Relaxed structures: I-42d AgAlTe2(101) on Fd-3m Si(110)

3 cells of AgAlTe2(101) on 6 of Si(110), with [1-3-1] along [1-1-4]; the film is strained by −1.1% and −2.2% in the plane and +1.6% along its normal. The learned potential PET-MAD placed the film on the substrate, for up to three pairs of terminations. DFT then relaxed up to 6 Å on each side of the interface, with the rest of the substrate held and the rest of the film rigid, and the same atoms of each slab alone.

The interface (24 Ag, 24 Al, 12 H, 144 Si and 48 Te atoms), relaxed in r2SCAN+rVV10:
252
Lattice="3.8403 10.862 0 -11.5209 0 0 0 0 60.48" pbc="T T F"
H -7.673 2.223 7.532
H -3.832 2.223 7.532
H 0.008 2.223 7.532
H -9.589 4.58 7.532
H -5.749 4.58 7.532
H -1.909 4.58 7.532
H -7.673 7.654 7.532
H -3.832 7.654 7.532
H 0.008 7.654 7.532
H -5.749 10.011 7.532
H -1.909 10.011 7.532
H 1.932 10.011 7.532
Si -9.593 0.02 8.748
Si -5.753 0.02 8.748
Si -1.913 0.02 8.748
Si -7.672 1.355 8.749
Si -3.832 1.355 8.749
Si 0.008 1.355 8.749
Si -5.753 5.451 8.748
Si -1.913 5.451 8.748
Si 1.927 5.451 8.748
Si -7.672 6.786 8.749
Si -3.832 6.786 8.749
Si 0.008 6.786 8.749
Si -7.675 2.723 10.648
Si -3.835 2.723 10.648
Si 0.006 2.723 10.648
Si -9.594 4.077 10.647
Si -5.754 4.077 10.647
Si -1.914 4.077 10.647
Si -7.675 8.154 10.648
Si -3.835 8.154 10.648
Si 0.006 8.154 10.648
Si -5.754 9.508 10.647
Si -1.914 9.508 10.647
Si 1.927 9.508 10.647
Si -9.599 0.004 12.562
Si -5.758 0.004 12.562
Si -1.918 0.004 12.562
Si -7.677 1.359 12.561
Si -3.836 1.359 12.561
Si 0.004 1.359 12.561
Si -5.758 5.435 12.562
Si -1.918 5.435 12.562
Si 1.922 5.435 12.562
Si -7.677 6.79 12.561
Si -3.836 6.79 12.561
Si 0.004 6.79 12.561
Si -7.681 2.716 14.475
Si -3.84 2.716 14.475
Si 0 2.716 14.475
Si -9.601 4.073 14.475
Si -5.76 4.073 14.475
Si -1.92 4.073 14.475
Si -7.681 8.146 14.475
Si -3.84 8.146 14.475
Si 0 8.146 14.475
Si -5.76 9.504 14.475
Si -1.92 9.504 14.475
Si 1.92 9.504 14.475
Si -9.601 0 16.395
Si -5.76 0 16.395
Si -1.92 0 16.395
Si -7.681 1.358 16.395
Si -3.84 1.358 16.395
Si 0 1.358 16.395
Si -5.76 5.431 16.395
Si -1.92 5.431 16.395
Si 1.92 5.431 16.395
Si -7.681 6.789 16.395
Si -3.84 6.789 16.395
Si 0 6.789 16.395
Si -7.681 2.716 18.316
Si -3.84 2.716 18.316
Si 0 2.716 18.316
Si -9.601 4.073 18.316
Si -5.76 4.073 18.316
Si -1.92 4.073 18.316
Si -7.681 8.146 18.316
Si -3.84 8.146 18.316
Si 0 8.146 18.316
Si -5.76 9.504 18.316
Si -1.92 9.504 18.316
Si 1.92 9.504 18.316
Si -9.601 0 20.236
Si -5.76 0 20.236
Si -1.92 0 20.236
Si -7.681 1.358 20.236
Si -3.84 1.358 20.236
Si 0 1.358 20.236
Si -5.76 5.431 20.236
Si -1.92 5.431 20.236
Si 1.92 5.431 20.236
Si -7.681 6.789 20.236
Si -3.84 6.789 20.236
Si 0 6.789 20.236
Si -7.681 2.716 22.156
Si -3.84 2.716 22.156
Si 0 2.716 22.156
Si -9.601 4.073 22.156
Si -5.76 4.073 22.156
Si -1.92 4.073 22.156
Si -7.681 8.146 22.156
Si -3.84 8.146 22.156
Si 0 8.146 22.156
Si -5.76 9.504 22.156
Si -1.92 9.504 22.156
Si 1.92 9.504 22.156
Si -9.601 0 24.076
Si -5.76 0 24.076
Si -1.92 0 24.076
Si -7.681 1.358 24.076
Si -3.84 1.358 24.076
Si 0 1.358 24.076
Si -5.76 5.431 24.076
Si -1.92 5.431 24.076
Si 1.92 5.431 24.076
Si -7.681 6.789 24.076
Si -3.84 6.789 24.076
Si 0 6.789 24.076
Si -1.898 4.03 25.949
Si -7.706 2.728 25.975
Si -3.846 2.718 25.993
Si 0.026 2.699 26.012
Si -9.613 4.095 26.026
Si -5.774 4.055 25.972
Si -7.69 8.138 26.02
Si 0.023 8.129 26.042
Si -3.85 8.19 25.951
Si -5.782 9.535 26.027
Si -1.896 9.506 25.998
Si 1.92 9.531 26.038
Si -1.916 5.447 27.799
Si -3.839 6.762 27.782
Si -5.793 0.036 27.9
Si -1.898 0.151 27.945
Si -7.683 1.403 27.909
Si -5.749 5.382 27.884
Si -7.682 6.732 27.917
Si -9.591 0.021 27.988
Si -3.88 1.432 27.963
Si 0.029 1.453 28.019
Si -9.599 5.368 28.028
Si -0.002 6.767 27.99
Si 1.981 9.235 29.412
Si -1.915 4.151 29.703
Si -5.714 9.29 29.748
Si -3.784 7.96 29.763
Si -0.083 8.254 29.823
Si -2.065 9.578 29.827
Si -7.571 2.671 29.885
Si -3.893 2.932 29.861
Si -9.614 3.891 29.941
Si -7.622 7.96 29.914
Si -5.833 4.27 29.966
Si -0.103 2.688 30.058
Ag -3.769 5.73 31.012
Ag -6.546 0.598 31.434
Ag -6.539 6.113 31.533
Ag 1.793 7.939 31.595
Te -3.465 1.203 31.692
Ag -0.355 1.257 32.028
Te -5.397 10.528 31.953
Te -9.395 5.274 32.113
Ag -1.011 8.39 32.181
Te -2.099 5.917 33.292
Te -7.104 2.602 33.412
Te 2.801 9.655 33.516
Al 0.273 5.019 33.948
Al -6.223 8.983 33.941
Al -4.773 1.607 33.959
Te -6.137 6.402 34.398
Te 0.243 2.512 34.585
Te -1.136 9.894 34.562
Al -8.836 1.886 35.297
Al -3.783 5.588 35.285
Al 1.182 9.079 35.447
Te -3.874 3.042 35.946
Te 1.19 6.512 35.92
Te -5.183 10.24 35.971
Ag -1.391 2.174 36.764
Ag -7.791 5.794 36.764
Ag -2.671 9.415 36.764
Te -8.049 3.136 37.475
Te -2.929 6.757 37.475
Te 2.192 10.378 37.475
Ag -5.445 2.52 38.186
Ag -0.325 6.141 38.186
Ag -6.725 9.762 38.186
Te -0.464 3.505 39.009
Te -6.865 7.125 39.009
Te -1.744 10.746 39.009
Al -9.543 2.831 39.602
Al -4.423 6.451 39.602
Al 0.698 10.072 39.602
Te -9.561 0.334 40.326
Te -4.441 3.955 40.326
Te 0.679 7.576 40.326
Al -2.077 3.131 41.037
Al -8.477 6.752 41.037
Al -3.357 10.373 41.037
Te -2.239 0.601 41.624
Te -8.639 4.222 41.624
Te -3.519 7.842 41.624
Ag -6.123 3.434 42.462
Ag -1.002 7.055 42.462
Ag -7.403 10.676 42.462
Te -6.38 0.777 43.174
Te -1.26 4.397 43.174
Te -7.661 8.018 43.174
Ag -3.777 0.161 43.885
Ag -10.177 3.781 43.885
Ag -5.057 7.402 43.885
Te -10.316 1.145 44.708
Te -5.196 4.766 44.708
Te -0.075 8.386 44.708
Al -7.874 0.471 45.301
Al -2.754 4.091 45.301
Al 2.367 7.712 45.301
Te -2.772 1.595 46.025
Te -9.173 5.216 46.025
Te -4.053 8.837 46.025
Al -0.408 0.772 46.736
Al -6.809 4.392 46.736
Al -1.688 8.013 46.736
Te -6.971 1.862 47.323
Te -1.85 5.483 47.323
Te -8.251 9.103 47.323
Ag -4.462 1.036 48.172
Ag 0.659 4.656 48.172
Ag -5.742 8.277 48.172
Te 0.44 1.988 48.881
Te -5.961 5.609 48.881
Te -0.841 9.229 48.881
Ag -8.434 1.556 49.654
Ag -3.313 5.177 49.654
Ag 1.807 8.798 49.654
Te -3.402 2.455 50.309
Te 1.718 6.076 50.309
Te -4.682 9.696 50.309
Al -0.998 1.591 51.054
Al -7.399 5.211 51.054
Al -2.278 8.832 51.054
Al -5.358 1.594 51.714
Al -0.238 5.215 51.714
Al -6.638 8.835 51.714
Te -7.604 2.778 52
Te -2.483 6.398 52
Te 2.637 10.019 52
Te -0.022 3.027 52.968
Te -6.423 6.648 52.968
Te -1.302 10.269 52.968

The strained slab of I-42d AgAlTe2(101) alone (24 Ag, 24 Al and 48 Te atoms), relaxed in r2SCAN+rVV10:
96
Lattice="3.8403 10.862 0 -11.5209 0 0 0 0 35.84" pbc="T T F"
Te -3.729 1.605 7.139
Te 1.392 5.226 7.139
Te -5.008 8.847 7.139
Ag -8.069 0.356 7.905
Ag -2.948 3.976 7.905
Ag 2.172 7.597 7.905
Ag -1.417 1.596 8.581
Ag -7.818 5.217 8.581
Ag -2.697 8.837 8.581
Te -7.213 2.506 9.137
Te -2.092 6.127 9.138
Te 3.028 9.748 9.138
Al -4.734 1.649 9.52
Al 0.387 5.269 9.52
Al -6.014 8.89 9.52
Te 0.283 2.774 10.36
Te -6.117 6.394 10.36
Te -0.997 10.015 10.36
Al -8.867 1.903 11.082
Al -3.746 5.524 11.083
Al 1.374 9.144 11.083
Te -3.891 2.986 11.637
Te 1.229 6.607 11.637
Te -5.171 10.228 11.637
Ag -1.368 2.213 12.498
Ag -7.768 5.834 12.498
Ag -2.648 9.455 12.498
Te -8.026 3.176 13.21
Te -2.906 6.797 13.21
Te 2.214 10.418 13.21
Ag -5.422 2.56 13.921
Ag -0.302 6.181 13.921
Ag -6.702 9.802 13.921
Te -0.441 3.544 14.744
Te -6.842 7.165 14.744
Te -1.721 10.786 14.744
Al -9.52 2.87 15.336
Al -4.4 6.491 15.336
Al 0.721 10.112 15.336
Te -9.539 0.374 16.061
Te -4.418 3.995 16.061
Te 0.702 7.616 16.061
Al -2.054 3.171 16.772
Al -8.454 6.792 16.772
Al -3.334 10.413 16.772
Te -2.216 0.641 17.359
Te -8.616 4.261 17.359
Te -3.496 7.882 17.359
Ag -6.1 3.474 18.197
Ag -0.979 7.095 18.197
Ag -7.38 10.715 18.197
Te -6.358 0.816 18.909
Te -1.237 4.437 18.909
Te -7.638 8.058 18.909
Ag -3.754 0.2 19.62
Ag -10.154 3.821 19.62
Ag -5.034 7.442 19.62
Te -10.293 1.185 20.443
Te -5.173 4.805 20.443
Te -0.053 8.426 20.443
Al -7.851 0.511 21.035
Al -2.731 4.131 21.035
Al 2.389 7.752 21.035
Te -2.75 1.635 21.76
Te -9.15 5.256 21.76
Te -4.03 8.876 21.76
Al -0.385 0.811 22.471
Al -6.786 4.432 22.471
Al -1.665 8.053 22.471
Te -6.948 1.902 23.058
Te -1.827 5.522 23.058
Te -8.228 9.143 23.058
Ag -4.439 1.075 23.907
Ag 0.682 4.696 23.907
Ag -5.719 8.317 23.907
Te 0.463 2.028 24.616
Te -5.938 5.648 24.616
Te -0.818 9.269 24.616
Ag -8.411 1.596 25.389
Ag -3.29 5.217 25.389
Ag 1.83 8.838 25.389
Te -3.379 2.495 26.044
Te 1.741 6.116 26.044
Te -4.659 9.736 26.044
Al -0.975 1.63 26.789
Al -7.376 5.251 26.789
Al -2.255 8.872 26.789
Al -5.335 1.634 27.448
Al -0.215 5.254 27.448
Al -6.615 8.875 27.448
Te -7.581 2.818 27.734
Te -2.461 6.438 27.734
Te 2.66 10.059 27.734
Te 0.001 3.067 28.702
Te -6.4 6.688 28.702
Te -1.279 10.308 28.702

The interface (24 Ag, 24 Al, 12 H, 144 Si and 48 Te atoms), relaxed in r2SCAN+rVV10:
252
Lattice="3.8403 10.862 0 -11.5209 0 0 0 0 60.48" pbc="T T F"
H -7.673 2.223 7.558
H -3.832 2.223 7.558
H 0.008 2.223 7.558
H -9.589 4.58 7.558
H -5.749 4.58 7.558
H -1.909 4.58 7.558
H -7.673 7.654 7.558
H -3.832 7.654 7.558
H 0.008 7.654 7.558
H -5.749 10.011 7.558
H -1.909 10.011 7.558
H 1.932 10.011 7.558
Si -9.593 0.02 8.773
Si -5.753 0.02 8.773
Si -1.913 0.02 8.773
Si -7.672 1.355 8.774
Si -3.832 1.355 8.774
Si 0.008 1.355 8.774
Si -5.753 5.451 8.773
Si -1.913 5.451 8.773
Si 1.927 5.451 8.773
Si -7.672 6.786 8.774
Si -3.832 6.786 8.774
Si 0.008 6.786 8.774
Si -7.675 2.723 10.674
Si -3.835 2.723 10.674
Si 0.006 2.723 10.674
Si -9.594 4.077 10.672
Si -5.754 4.077 10.672
Si -1.914 4.077 10.672
Si -7.675 8.154 10.674
Si -3.835 8.154 10.674
Si 0.006 8.154 10.674
Si -5.754 9.508 10.672
Si -1.914 9.508 10.672
Si 1.927 9.508 10.672
Si -9.599 0.004 12.588
Si -5.758 0.004 12.588
Si -1.918 0.004 12.588
Si -7.677 1.359 12.586
Si -3.836 1.359 12.586
Si 0.004 1.359 12.586
Si -5.758 5.435 12.588
Si -1.918 5.435 12.588
Si 1.922 5.435 12.588
Si -7.677 6.79 12.586
Si -3.836 6.79 12.586
Si 0.004 6.79 12.586
Si -7.681 2.716 14.501
Si -3.84 2.716 14.501
Si 0 2.716 14.501
Si -9.601 4.073 14.501
Si -5.76 4.073 14.501
Si -1.92 4.073 14.501
Si -7.681 8.146 14.501
Si -3.84 8.146 14.501
Si 0 8.146 14.501
Si -5.76 9.504 14.501
Si -1.92 9.504 14.501
Si 1.92 9.504 14.501
Si -9.601 0 16.421
Si -5.76 0 16.421
Si -1.92 0 16.421
Si -7.681 1.358 16.421
Si -3.84 1.358 16.421
Si 0 1.358 16.421
Si -5.76 5.431 16.421
Si -1.92 5.431 16.421
Si 1.92 5.431 16.421
Si -7.681 6.789 16.421
Si -3.84 6.789 16.421
Si 0 6.789 16.421
Si -7.681 2.716 18.341
Si -3.84 2.716 18.341
Si 0 2.716 18.341
Si -9.601 4.073 18.341
Si -5.76 4.073 18.341
Si -1.92 4.073 18.341
Si -7.681 8.146 18.341
Si -3.84 8.146 18.341
Si 0 8.146 18.341
Si -5.76 9.504 18.341
Si -1.92 9.504 18.341
Si 1.92 9.504 18.341
Si -9.601 0 20.261
Si -5.76 0 20.261
Si -1.92 0 20.261
Si -7.681 1.358 20.261
Si -3.84 1.358 20.261
Si 0 1.358 20.261
Si -5.76 5.431 20.261
Si -1.92 5.431 20.261
Si 1.92 5.431 20.261
Si -7.681 6.789 20.261
Si -3.84 6.789 20.261
Si 0 6.789 20.261
Si -7.681 2.716 22.181
Si -3.84 2.716 22.181
Si 0 2.716 22.181
Si -9.601 4.073 22.181
Si -5.76 4.073 22.181
Si -1.92 4.073 22.181
Si -7.681 8.146 22.181
Si -3.84 8.146 22.181
Si 0 8.146 22.181
Si -5.76 9.504 22.181
Si -1.92 9.504 22.181
Si 1.92 9.504 22.181
Si -9.601 0 24.102
Si -5.76 0 24.102
Si -1.92 0 24.102
Si -7.681 1.358 24.102
Si -3.84 1.358 24.102
Si 0 1.358 24.102
Si -5.76 5.431 24.102
Si -1.92 5.431 24.102
Si 1.92 5.431 24.102
Si -7.681 6.789 24.102
Si -3.84 6.789 24.102
Si 0 6.789 24.102
Si -7.684 2.651 26.045
Si 0.011 2.7 26.017
Si -9.579 4.025 25.962
Si -1.934 4.024 25.991
Si -5.79 4.05 26.022
Si -7.683 8.198 25.987
Si -3.89 8.189 26.007
Si 0.012 8.184 26.013
Si -1.928 9.511 26.023
Si -3.87 2.697 26.072
Si -5.799 9.573 26.091
Si 1.925 9.575 26.069
Si -9.536 5.424 27.805
Si -1.969 5.436 27.834
Si 0.014 6.671 27.807
Si -5.821 5.402 27.941
Si -3.885 6.766 27.853
Si -7.677 6.852 27.875
Si -1.913 0.124 28.006
Si -7.715 1.292 27.994
Si -1.913 10.843 27.966
Si -3.87 1.398 28.087
Si -0.007 1.533 28.059
Si -5.826 10.853 28.148
Si 0.117 8.037 29.659
Si -1.89 9.256 29.697
Si -0.069 3.228 29.811
Si -9.465 4.278 29.822
Si 1.913 9.547 29.836
Si -7.831 2.59 29.921
Si -5.929 3.998 29.867
Si -2.094 4.464 29.949
Si -3.791 7.927 29.876
Si -7.811 8.067 29.893
Si -3.844 2.907 29.977
Si -5.746 9.225 29.992
Al -8.56 6.132 31.211
Al -3.363 6.094 31.457
Te 0.05 1.463 31.591
Te -1.488 10.613 31.813
Al -8.791 1.695 32.041
Te -6.012 5.443 31.956
Te 0.545 7.024 32.098
Al 1.038 9.678 32.108
Te -3.751 2.848 32.63
Te -5.327 9.939 32.581
Al -2.952 9.245 33.531
Al -1.557 1.913 33.628
Te -8.431 3.454 33.818
Te -3.066 6.728 34.011
Te 2.13 10.297 34.342
Ag -5.9 2.711 34.625
Ag -0.526 6.073 34.759
Ag -6.784 9.266 34.997
Te -7.519 6.697 35.314
Te -0.724 3.426 35.545
Te -2.243 10.838 35.469
Ag -9.591 2.701 36.157
Ag -4.955 6.498 36.239
Ag 0.213 10.006 36.323
Te -9.882 0.106 37.009
Te -4.762 3.727 37.009
Te 0.359 7.348 37.009
Al -2.32 3.053 37.601
Al -8.72 6.674 37.601
Al -3.6 10.294 37.601
Te -2.338 0.557 38.326
Te -8.739 4.177 38.326
Te -3.618 7.798 38.326
Al -6.375 3.354 39.036
Al -1.254 6.974 39.036
Al -7.655 10.595 39.036
Te -6.536 0.823 39.624
Te -1.416 4.444 39.624
Te -7.817 8.065 39.624
Ag -4.02 0.036 40.462
Ag 1.101 3.657 40.462
Ag -5.3 7.277 40.462
Te -10.678 0.999 41.173
Te -5.558 4.62 41.173
Te -0.438 8.24 41.173
Ag -8.074 0.383 41.885
Ag -2.954 4.004 41.885
Ag 2.167 7.624 41.885
Te -3.093 1.367 42.708
Te -9.494 4.988 42.708
Te -4.373 8.608 42.708
Al -0.651 0.693 43.3
Al -7.052 4.314 43.3
Al -1.931 7.934 43.3
Te -7.07 1.817 44.025
Te -1.95 5.438 44.025
Te 3.171 9.059 44.025
Al -4.706 0.994 44.736
Al 0.415 4.615 44.736
Al -5.986 8.235 44.736
Te 0.253 2.084 45.323
Te -6.148 5.705 45.323
Te -1.028 9.325 45.323
Ag -8.752 1.297 46.161
Ag -3.631 4.918 46.161
Ag 1.489 8.538 46.161
Te -3.889 2.26 46.872
Te 1.231 5.88 46.872
Te -5.169 9.501 46.872
Ag -1.285 1.644 47.584
Ag -7.686 5.264 47.584
Ag -2.565 8.885 47.584
Te -7.814 2.621 48.433
Te -2.694 6.242 48.433
Te 2.426 9.863 48.433
Al -5.378 1.924 48.994
Al -0.257 5.545 48.994
Al -6.658 9.165 48.994
Te -0.227 3.02 49.724
Te -6.628 6.641 49.724
Te -1.507 10.262 49.724
Al -9.354 2.284 50.548
Al -4.234 5.904 50.548
Al 0.887 9.525 50.548
Te -4.243 3.278 50.931
Te 0.878 6.898 50.931
Te -5.523 10.519 50.931
Ag -1.896 1.791 51.498
Ag -8.296 5.412 51.498
Ag -3.176 9.033 51.498
Ag -6.576 3.151 52.134
Ag -1.455 6.771 52.134
Ag 3.665 10.392 52.134
Te -9.063 3.237 52.937
Te -3.943 6.857 52.937
Te 1.177 10.478 52.937

The strained slab of I-42d AgAlTe2(101) alone (24 Ag, 24 Al and 48 Te atoms), relaxed in r2SCAN+rVV10:
96
Lattice="3.8403 10.862 0 -11.5209 0 0 0 0 35.84" pbc="T T F"
Te -0.216 2.816 7.14
Te -6.617 6.437 7.139
Te -1.496 10.057 7.139
Te -4.25 3.002 8.093
Te 0.871 6.621 8.092
Te -5.53 10.242 8.092
Al -9.746 1.89 8.388
Al -4.626 5.512 8.388
Al 0.496 9.132 8.388
Al -1.896 2.379 9.056
Al -8.296 6 9.057
Al -3.175 9.62 9.056
Te -8.285 3.445 9.8
Te -3.164 7.066 9.801
Te 1.956 10.686 9.801
Ag -5.68 2.627 10.435
Ag -0.559 6.248 10.435
Ag -6.96 9.868 10.435
Te -1.04 3.611 11.225
Te -7.441 7.232 11.225
Te -2.321 10.852 11.225
Ag -9.971 2.931 11.946
Ag -4.85 6.552 11.946
Ag 0.27 10.172 11.946
Te -10.042 0.285 12.773
Te -4.922 3.906 12.773
Te 0.198 7.527 12.773
Al -2.48 3.232 13.364
Al -8.881 6.853 13.364
Al -3.76 10.473 13.364
Te -2.499 0.736 14.089
Te -8.899 4.357 14.089
Te -3.779 7.977 14.089
Al -6.535 3.533 14.8
Al -1.414 7.154 14.8
Al 3.706 10.774 14.8
Te -6.697 1.003 15.387
Te -1.576 4.623 15.387
Te -7.977 8.244 15.387
Ag -4.18 0.215 16.226
Ag 0.94 3.836 16.226
Ag -5.46 7.456 16.226
Te -10.838 1.178 16.937
Te -5.718 4.799 16.937
Te -0.598 8.419 16.937
Ag -8.235 0.562 17.648
Ag -3.114 4.183 17.648
Ag 2.006 7.803 17.648
Te -3.253 1.546 18.471
Te -9.654 5.167 18.471
Te -4.534 8.788 18.471
Al -0.811 0.872 19.064
Al -7.212 4.493 19.064
Al -2.092 8.114 19.064
Te -7.23 1.997 19.788
Te -2.11 5.617 19.788
Te 3.01 9.238 19.788
Al -4.866 1.173 20.499
Al 0.254 4.794 20.499
Al -6.146 8.414 20.499
Te 0.092 2.263 21.086
Te -6.308 5.884 21.086
Te -1.188 9.505 21.086
Ag -8.912 1.476 21.925
Ag -3.792 5.097 21.925
Ag 1.329 8.717 21.925
Te -4.05 2.439 22.636
Te 1.071 6.06 22.636
Te -5.33 9.68 22.636
Ag -1.446 1.823 23.347
Ag -7.846 5.444 23.347
Ag -2.726 9.064 23.347
Te -7.975 2.8 24.196
Te -2.854 6.421 24.196
Te 2.266 10.042 24.196
Al -5.538 2.103 24.758
Al -0.418 5.724 24.758
Al -6.818 9.345 24.758
Te -0.388 3.2 25.487
Te -6.788 6.82 25.487
Te -1.668 10.441 25.487
Al -9.514 2.463 26.311
Al -4.394 6.083 26.311
Al 0.727 9.704 26.311
Te -4.403 3.457 26.694
Te 0.717 7.078 26.694
Te -5.683 10.698 26.694
Ag -2.056 1.97 27.261
Ag -8.457 5.591 27.261
Ag -3.336 9.212 27.261
Ag -6.736 3.33 27.897
Ag -1.616 6.95 27.897
Ag 3.505 10.571 27.897
Te -9.224 3.416 28.701
Te -4.103 7.036 28.701
Te 1.017 10.657 28.701
